Relaxed structures: Rb2TeO2F4

In Rb2TeO2F4, every Te atom was replaced by S or Se. Each began in the structure of Rb2TeO2F4, and the atoms and the lattice relaxed within its symmetry.

Rb2TeO2F4 (I4/m), relaxed in CAM-B3LYP (VASP):
{"group": "I4/m", "cell": {"a": 5.979, "c": 9.991}, "sites": [["F", "8h", 0.1523, 0.2853, 0], ["O", "4e", 0, 0, 0.1799], ["Rb", "4d", 0, 0.5, 0.25], ["Te", "2a", 0, 0, 0]]}

Rb2SO2F4 (I4/mmm), relaxed in PBEsol (our DFT code) (doubtful: two programs disagree under PBEsol):
{"group": "I4/mmm", "cell": {"a": 5.885, "c": 8.634}, "sites": [["F", "8h", 0.2131, 0.2131, 0], ["O", "4e", 0, 0, 0.1727], ["Rb", "4d", 0, 0.5, 0.25], ["S", "2a", 0, 0, 0]]}

Rb2SO2F4 (I4/mmm), relaxed in LDA (GPAW):
{"group": "I4/mmm", "cell": {"a": 5.633, "c": 8.309}, "sites": [["F", "8h", 0.2201, 0.2201, 0], ["O", "4e", 0, 0, 0.1785], ["Rb", "4d", 0, 0.5, 0.25], ["S", "2a", 0, 0, 0]]}

Rb2SO2F4 (I4/mmm), relaxed in MS-PBEl (VASP):
{"group": "I4/mmm", "cell": {"a": 6.133, "c": 8.814}, "sites": [["F", "8h", 0.2078, 0.2078, 0], ["O", "4e", 0, 0, 0.1687], ["Rb", "4d", 0, 0.5, 0.25], ["S", "2a", 0, 0, 0]]}

Rb2SO2F4 (I4/mmm), relaxed in r2SCAN+D3(BJ) (our DFT code):
{"group": "I4/mmm", "cell": {"a": 5.836, "c": 8.549}, "sites": [["F", "8h", 0.2142, 0.2142, 0], ["O", "4e", 0, 0, 0.1734], ["Rb", "4d", 0, 0.5, 0.25], ["S", "2a", 0, 0, 0]]}

Rb2SO2F4 (I4/mmm), relaxed in HSE06 (our DFT code):
{"group": "I4/mmm", "cell": {"a": 5.92, "c": 8.875}, "sites": [["F", "8h", 0.2073, 0.2073, 0], ["O", "4e", 0, 0, 0.1672], ["Rb", "4d", 0, 0.5, 0.25], ["S", "2a", 0, 0, 0]]}

Rb2SO2F4 (I4/mmm), relaxed in CAM-B3LYP (VASP):
{"group": "I4/mmm", "cell": {"a": 5.895, "c": 8.703}, "sites": [["F", "8h", 0.2093, 0.2093, 0], ["O", "4e", 0, 0, 0.169], ["Rb", "4d", 0, 0.5, 0.25], ["S", "2a", 0, 0, 0]]}

Rb2SeO2F4 (I4/mmm), relaxed in PBEsol (our DFT code) (doubtful: two programs disagree under PBEsol):
{"group": "I4/mmm", "cell": {"a": 5.947, "c": 8.913}, "sites": [["F", "8h", 0.2215, 0.2215, 0], ["O", "4e", 0, 0, 0.1856], ["Rb", "4d", 0, 0.5, 0.25], ["Se", "2a", 0, 0, 0]]}

Rb2SeO2F4 (I4/mmm), relaxed in LDA (GPAW):
{"group": "I4/mmm", "cell": {"a": 5.701, "c": 8.499}, "sites": [["F", "8h", 0.2292, 0.2292, 0], ["O", "4e", 0, 0, 0.1939], ["Rb", "4d", 0, 0.5, 0.25], ["Se", "2a", 0, 0, 0]]}

Rb2SeO2F4 (I4/mmm), relaxed in MS-PBEl (VASP):
{"group": "I4/mmm", "cell": {"a": 6.196, "c": 9.139}, "sites": [["F", "8h", 0.2157, 0.2157, 0], ["O", "4e", 0, 0, 0.1829], ["Rb", "4d", 0, 0.5, 0.25], ["Se", "2a", 0, 0, 0]]}

Rb2SeO2F4 (I4/mmm), relaxed in r2SCAN+D3(BJ) (our DFT code):
{"group": "I4/mmm", "cell": {"a": 5.894, "c": 8.792}, "sites": [["F", "8h", 0.2222, 0.2222, 0], ["O", "4e", 0, 0, 0.1869], ["Rb", "4d", 0, 0.5, 0.25], ["Se", "2a", 0, 0, 0]]}

Rb2SeO2F4 (I4/mmm), relaxed in HSE06 (our DFT code):
{"group": "I4/mmm", "cell": {"a": 6.0, "c": 9.136}, "sites": [["F", "8h", 0.2158, 0.2158, 0], ["O", "4e", 0, 0, 0.1795], ["Rb", "4d", 0, 0.5, 0.25], ["Se", "2a", 0, 0, 0]]}

Rb2SeO2F4 (I4/mmm), relaxed in CAM-B3LYP (VASP):
{"group": "I4/mmm", "cell": {"a": 5.967, "c": 9.02}, "sites": [["F", "8h", 0.2177, 0.2177, 0], ["O", "4e", 0, 0, 0.1821], ["Rb", "4d", 0, 0.5, 0.25], ["Se", "2a", 0, 0, 0]]}

Rb2SeO2F4 (I4/m), held on the lattice of Rb2TeO2F4, relaxed in r2SCAN (our DFT code):
{"group": "I4/m", "cell": {"a": 5.922, "c": 9.835}, "sites": [["F", "8h", 0.1829, 0.2519, 0], ["O", "4e", 0, 0, 0.1682], ["Rb", "4d", 0, 0.5, 0.25], ["Se", "2a", 0, 0, 0]]}

Rb2SeO2F4 (I4/m), held on the lattice of Rb2TeO2F4, relaxed in PBEsol (our DFT code):
{"group": "I4/m", "cell": {"a": 5.954, "c": 9.845}, "sites": [["F", "8h", 0.1661, 0.2635, 0], ["O", "4e", 0, 0, 0.169], ["Rb", "4d", 0, 0.5, 0.25], ["Se", "2a", 0, 0, 0]]}

Rb2SeO2F4 (I4/m), held on the lattice of Rb2TeO2F4, relaxed in MS-PBEl (VASP):
{"group": "I4/m", "cell": {"a": 6.215, "c": 10.027}, "sites": [["F", "8h", 0.1673, 0.2527, 0], ["O", "4e", 0, 0, 0.1676], ["Rb", "4d", 0, 0.5, 0.25], ["Se", "2a", 0, 0, 0]]}

Rb2SeO2F4 (I4/m), held on the lattice of Rb2TeO2F4, relaxed in HSE06 (our DFT code):
{"group": "I4/m", "cell": {"a": 6.035, "c": 10.025}, "sites": [["F", "8h", 0.1534, 0.2606, 0], ["O", "4e", 0, 0, 0.1644], ["Rb", "4d", 0, 0.5, 0.25], ["Se", "2a", 0, 0, 0]]}

Rb2SeO2F4 (I4/m), held on the lattice of Rb2TeO2F4, relaxed in CAM-B3LYP (VASP):
{"group": "I4/m", "cell": {"a": 5.979, "c": 9.994}, "sites": [["F", "8h", 0.1484, 0.2677, 0], ["O", "4e", 0, 0, 0.1653], ["Rb", "4d", 0, 0.5, 0.25], ["Se", "2a", 0, 0, 0]]}
